Triclinic RbGaBr2Cl from first principles

RbGaBr2Cl was modelled from RbGaCl3 (P-1; itself a constructed crystal) by replacing 66.7% of the Cl by Br in an ordered pattern.

Structure relaxed by r2SCAN in our DFT code. Also run on that structure: the hybrid HSE06 (VASP). Relaxed separately: PBEsol (our DFT code).

Computing times, on virtual CPUs of a shared AMD EPYC server
Method | k-points | One run
r2SCAN (our DFT code) | 4×4×3 | 92 s on 1 CPU
PBEsol (our DFT code) | 4×4×3 | 46 s on 1 CPU
r2SCAN+D3(BJ)-ATM (our DFT code) | 4×4×3 | 42 s on 1 CPU
HSE06 (VASP) | 2×2×2 | not given
DD-RSH-CAM (VASP) | 2×2×2 | not given
One run is the wall time to compute the 10-atom cell from scratch, at fixed geometry with those k-points, plus any analysis of its bands, orbitals and charges, which differs between methods. One run of DD-RSH-CAM (VASP) leaves out the run for its permittivity.

The formation energy's elemental references include the Br2 molecule.

Property | r2SCAN | HSE06 | PBEsol
Band gap (eV) | 3.79 | 4.41 | 3.22
Formation energy (eV/atom) | −1.588 | n/a | −1.412
Volume per atom (Å³) | 35.41 | n/a | 34.56
Mean static permittivity | 5.4 | n/a | 6.2
Bulk modulus (GPa) | n/a | n/a | 8
Harmonic-mean electron mass (m_e) | 0.836 | n/a | 0.805

In r2SCAN the gap is nearly direct; the conduction edge is mainly Ga s and Br p. The hybrid DD-RSH-CAM in the program VASP disagrees on the band gap, giving 6.28 eV. The machine-learned potential PET-OMat-S disagrees on the volume per atom, giving 38.65 Å³. TM in the program VASP has no result, as its relaxation didn't settle in 14 steps.

At 0 K, r2SCAN finds no imaginary vibration at the zone centre, though the machine-learned potential PET-OMat-S finds a vibration that is very soft or unstable.

The crystal is triclinic (P-1). Its primitive cell in extended XYZ format, in Å:
10
Lattice="7.0543 -1.6233 -0.9781 -2.1776 6.9952 -0.0701 -1.4483 2.5893 7.8007" pbc="T T T"
Cl -0.884 5.882 1.282
Cl 4.312 2.079 5.471
Br 0.478 2.951 4.862
Br 2.951 5.011 1.891
Br -0.449 6.447 6.087
Br 3.877 1.514 0.666
Ga -1.311 4.534 4.929
Ga 4.74 3.427 1.823
Rb 0.42 2.205 1.385
Rb 3.008 5.757 5.368